Relaxed structures: Ti3RuPd4

In Ti3RuPd4, every Pd atom was replaced by Cu, Zn or Ag. Each began in the structure of Ti3RuPd4, and the atoms and the lattice relaxed within its symmetry.

Ti3RuPd4 (P4/mmm), relaxed in r2SCAN+D3(BJ)-ATM:
{"group": "P4/mmm", "cell": {"a": 3.172, "c": 11.853}, "sites": [["Pd", "2g", 0, 0, 0.259], ["Pd", "2h", 0.5, 0.5, 0.1171], ["Ru", "1b", 0, 0, 0.5], ["Ti", "1a", 0, 0, 0], ["Ti", "2h", 0.5, 0.5, 0.3708]]}

Ti3RuPd4 (P4/mmm), relaxed in HSEsol:
{"group": "P4/mmm", "cell": {"a": 3.139, "c": 11.806}, "sites": [["Pd", "2g", 0, 0, 0.2601], ["Pd", "2h", 0.5, 0.5, 0.1164], ["Ru", "1b", 0, 0, 0.5], ["Ti", "1a", 0, 0, 0], ["Ti", "2h", 0.5, 0.5, 0.3709]]}

Ti3RuCu4 (P4/mmm), spin-polarized, relaxed in PBEsol:
{"group": "P4/mmm", "cell": {"a": 3.092, "c": 11.046}, "sites": [["Cu", "2g", 0, 0, 0.2364], ["Cu", "2h", 0.5, 0.5, 0.1257], ["Ru", "1b", 0, 0, 0.5], ["Ti", "1a", 0, 0, 0], ["Ti", "2h", 0.5, 0.5, 0.3655]]}

Ti3RuCu4 (P4/mmm), spin-polarized, relaxed in r2SCAN+D3(BJ)-ATM:
{"group": "P4/mmm", "cell": {"a": 3.096, "c": 11.107}, "sites": [["Cu", "2g", 0, 0, 0.2363], ["Cu", "2h", 0.5, 0.5, 0.1261], ["Ru", "1b", 0, 0, 0.5], ["Ti", "1a", 0, 0, 0], ["Ti", "2h", 0.5, 0.5, 0.3654]]}

Ti3RuZn4 (P4/mmm), relaxed in PBEsol:
{"group": "P4/mmm", "cell": {"a": 2.922, "c": 13.734}, "sites": [["Ru", "1b", 0, 0, 0.5], ["Ti", "1a", 0, 0, 0], ["Ti", "2h", 0.5, 0.5, 0.3855], ["Zn", "2g", 0, 0, 0.2485], ["Zn", "2h", 0.5, 0.5, 0.1328]]}

Ti3RuZn4 (P4/mmm), relaxed in r2SCAN+D3(BJ)-ATM:
{"group": "P4/mmm", "cell": {"a": 2.936, "c": 13.702}, "sites": [["Ru", "1b", 0, 0, 0.5], ["Ti", "1a", 0, 0, 0], ["Ti", "2h", 0.5, 0.5, 0.3849], ["Zn", "2g", 0, 0, 0.2482], ["Zn", "2h", 0.5, 0.5, 0.1337]]}

Ti3RuZn4 (P4/mmm), relaxed in HSE06:
{"group": "P4/mmm", "cell": {"a": 2.955, "c": 13.9}, "sites": [["Ru", "1b", 0, 0, 0.5], ["Ti", "1a", 0, 0, 0], ["Ti", "2h", 0.5, 0.5, 0.3878], ["Zn", "2g", 0, 0, 0.2519], ["Zn", "2h", 0.5, 0.5, 0.1337]]}

Ti3RuZn4 (P4/mmm), relaxed in HSEsol:
{"group": "P4/mmm", "cell": {"a": 2.928, "c": 13.705}, "sites": [["Ru", "1b", 0, 0, 0.5], ["Ti", "1a", 0, 0, 0], ["Ti", "2h", 0.5, 0.5, 0.3869], ["Zn", "2g", 0, 0, 0.2505], ["Zn", "2h", 0.5, 0.5, 0.1339]]}

Ti3RuAg4 (P4/mmm), spin-polarized, relaxed in PBEsol:
{"group": "P4/mmm", "cell": {"a": 3.234, "c": 12.081}, "sites": [["Ag", "2g", 0, 0, 0.2531], ["Ag", "2h", 0.5, 0.5, 0.1249], ["Ru", "1b", 0, 0, 0.5], ["Ti", "1a", 0, 0, 0], ["Ti", "2h", 0.5, 0.5, 0.3837]]}

Ti3RuAg4 (P4/mmm), spin-polarized, relaxed in r2SCAN+D3(BJ)-ATM:
{"group": "P4/mmm", "cell": {"a": 3.218, "c": 12.433}, "sites": [["Ag", "2g", 0, 0, 0.2552], ["Ag", "2h", 0.5, 0.5, 0.127], ["Ru", "1b", 0, 0, 0.5], ["Ti", "1a", 0, 0, 0], ["Ti", "2h", 0.5, 0.5, 0.3856]]}

Ti3RuAg4 (P4/mmm), held on the lattice of Ti3RuPd4, spin-polarized, relaxed in r2SCAN:
{"group": "P4/mmm", "cell": {"a": 3.18, "c": 11.888}, "sites": [["Ag", "2g", 0, 0, 0.2527], ["Ag", "2h", 0.5, 0.5, 0.1254], ["Ru", "1b", 0, 0, 0.5], ["Ti", "1a", 0, 0, 0], ["Ti", "2h", 0.5, 0.5, 0.3821]]}

Ti3RuAg4 (P4/mmm), held on the lattice of Ti3RuPd4, spin-polarized, relaxed in PBEsol:
{"group": "P4/mmm", "cell": {"a": 3.166, "c": 11.745}, "sites": [["Ag", "2g", 0, 0, 0.2521], ["Ag", "2h", 0.5, 0.5, 0.1244], ["Ru", "1b", 0, 0, 0.5], ["Ti", "1a", 0, 0, 0], ["Ti", "2h", 0.5, 0.5, 0.3816]]}

Ti3RuAg4 (P4/mmm), held on the lattice of Ti3RuPd4, spin-polarized, relaxed in r2SCAN+D3(BJ)-ATM:
{"group": "P4/mmm", "cell": {"a": 3.172, "c": 11.853}, "sites": [["Ag", "2g", 0, 0, 0.2526], ["Ag", "2h", 0.5, 0.5, 0.1253], ["Ru", "1b", 0, 0, 0.5], ["Ti", "1a", 0, 0, 0], ["Ti", "2h", 0.5, 0.5, 0.3818]]}
